Relaxed crystal structures

La2Te4O11 (C2/c), relaxed in r2SCAN:
{"group": "C2/c", "cell": {"a": 12.864, "b": 5.318, "c": 16.556, "beta": 105.32}, "sites": [["La", "8f", 0.1184, 0.2453, 0.038], ["Te", "8f", 0.1177, 0.2278, 0.7019], ["Te", "8f", 0.1324, 0.2203, 0.3723], ["O", "4e", 0, 0.651, 0.25], ["O", "8f", 0.0261, 0.0968, 0.6026], ["O", "8f", 0.075, 0.3754, 0.4527], ["O", "8f", 0.1443, 0.4508, 0.1717], ["O", "8f", 0.2066, 0.0389, 0.9411], ["O", "8f", 0.2513, 0.4281, 0.3722]]}

K2Sb4O11 (C2/m), relaxed in r2SCAN:
{"group": "C2/m", "cell": {"a": 19.522, "b": 7.572, "c": 7.194, "beta": 94.77}, "sites": [["K", "4i", 0.0132, 0, 0.2623], ["K", "4i", 0.2424, 0, 0.0042], ["Sb", "4i", 0.4244, 0, 0.3842], ["Sb", "4i", 0.4282, 0, 0.9033], ["Sb", "8j", 0.1746, 0.2424, 0.4343], ["O", "4g", 0, 0.3282, 0], ["O", "4i", 0.1615, 0, 0.3534], ["O", "4i", 0.3331, 0, 0.4922], ["O", "4i", 0.3821, 0, 0.1346], ["O", "4i", 0.4765, 0, 0.6557], ["O", "8j", 0.0877, 0.2446, 0.5671], ["O", "8j", 0.1297, 0.3037, 0.1878], ["O", "8j", 0.2355, 0.2116, 0.6674]]}

Na2Sb4O11 (R-3c), relaxed in r2SCAN:
{"group": "R-3c", "cell": {"a": 6.244, "c": 35.634}, "sites": [["Na", "12c", 0, 0, 0.1677], ["Sb", "6b", 0, 0, 0], ["Sb", "18e", 0.3581, 0, 0.25], ["O", "12c", 0, 0, 0.0933], ["O", "18e", 0.7446, 0, 0.25], ["O", "36f", 0.0237, 0.2852, 0.529]]}

Na2Nb4O11 (Cc), relaxed in r2SCAN:
{"group": "Cc", "cell": {"a": 11.039, "b": 6.122, "c": 12.738, "beta": 106.21}, "sites": [["Na", "4a", 0, 0.2386, 0], ["Na", "4a", 0.1775, 0.2477, 0.5122], ["Nb", "4a", 0.087, 0.1252, 0.7477], ["Nb", "4a", 0.2694, 0.4224, 0.2587], ["Nb", "4a", 0.3289, 0.2401, 0.0021], ["Nb", "4a", 0.4152, 0.0764, 0.7602], ["O", "4a", 0.0125, 0.1358, 0.5983], ["O", "4a", 0.0915, 0.4841, 0.7568], ["O", "4a", 0.172, 0.1367, 0.9197], ["O", "4a", 0.2076, 0.1332, 0.2567], ["O", "4a", 0.2506, 0.2479, 0.7292], ["O", "4a", 0.2572, 0.4103, 0.1026], ["O", "4a", 0.3234, 0.5132, 0.9156], ["O", "4a", 0.3586, 0.0118, 0.6028], ["O", "4a", 0.4356, 0.2537, 0.2894], ["O", "4a", 0.4302, 0.0897, 0.9171], ["O", "4a", 0.478, 0.3638, 0.7618]]}

K2Ta4O11 (R-3c), relaxed in r2SCAN:
{"group": "R-3c", "cell": {"a": 6.284, "c": 36.95}, "sites": [["K", "12c", 0, 0, 0.174], ["Ta", "6b", 0, 0, 0], ["Ta", "18e", 0.3653, 0, 0.25], ["O", "12c", 0, 0, 0.0936], ["O", "18e", 0.7551, 0, 0.25], ["O", "36f", 0.0387, 0.2717, 0.5316]]}

Y2Te4O11 (C2/c), relaxed in r2SCAN:
{"group": "C2/c", "cell": {"a": 12.41, "b": 5.129, "c": 16.137, "beta": 105.62}, "sites": [["Y", "8f", 0.1188, 0.2487, 0.0367], ["Te", "8f", 0.121, 0.2206, 0.6985], ["Te", "8f", 0.1287, 0.2194, 0.3744], ["O", "4e", 0, 0.652, 0.25], ["O", "8f", 0.0242, 0.0813, 0.5959], ["O", "8f", 0.0707, 0.3906, 0.4553], ["O", "8f", 0.1464, 0.4444, 0.1671], ["O", "8f", 0.2075, 0.0448, 0.9465], ["O", "8f", 0.2468, 0.0642, 0.6263]]}

Ag2Ta4O11 (R-3c), relaxed in r2SCAN:
{"group": "R-3c", "cell": {"a": 6.213, "c": 36.957}, "sites": [["Ag", "12c", 0, 0, 0.1707], ["Ta", "6b", 0, 0, 0], ["Ta", "18e", 0.3635, 0, 0.25], ["O", "12c", 0, 0, 0.0932], ["O", "18e", 0.752, 0, 0.25], ["O", "36f", 0.0347, 0.2768, 0.531]]}

Ag2Nb4O11 (Cc), relaxed in r2SCAN:
{"group": "Cc", "cell": {"a": 11.048, "b": 6.106, "c": 12.822, "beta": 105.65}, "sites": [["Ag", "4a", 0, 0.2367, 0], ["Ag", "4a", 0.1588, 0.261, 0.4807], ["Nb", "4a", 0.0746, 0.3765, 0.7466], ["Nb", "4a", 0.2464, 0.0732, 0.2343], ["Nb", "4a", 0.3349, 0.2384, 0.9938], ["Nb", "4a", 0.3915, 0.4244, 0.7357], ["O", "4a", -0.0094, 0.3656, 0.5728], ["O", "4a", 0.0692, 0.019, 0.7362], ["O", "4a", 0.1474, 0.3645, 0.8943], ["O", "4a", 0.1831, 0.3617, 0.231], ["O", "4a", 0.2315, 0.087, 0.0744], ["O", "4a", 0.2259, 0.2558, 0.7044], ["O", "4a", 0.3022, 0.0071, 0.3871], ["O", "4a", 0.3385, 0.4896, 0.5774], ["O", "4a", 0.4087, 0.2452, 0.2587], ["O", "4a", 0.3999, 0.4142, 0.8885], ["O", "4a", 0.4534, 0.1353, 0.7358]]}
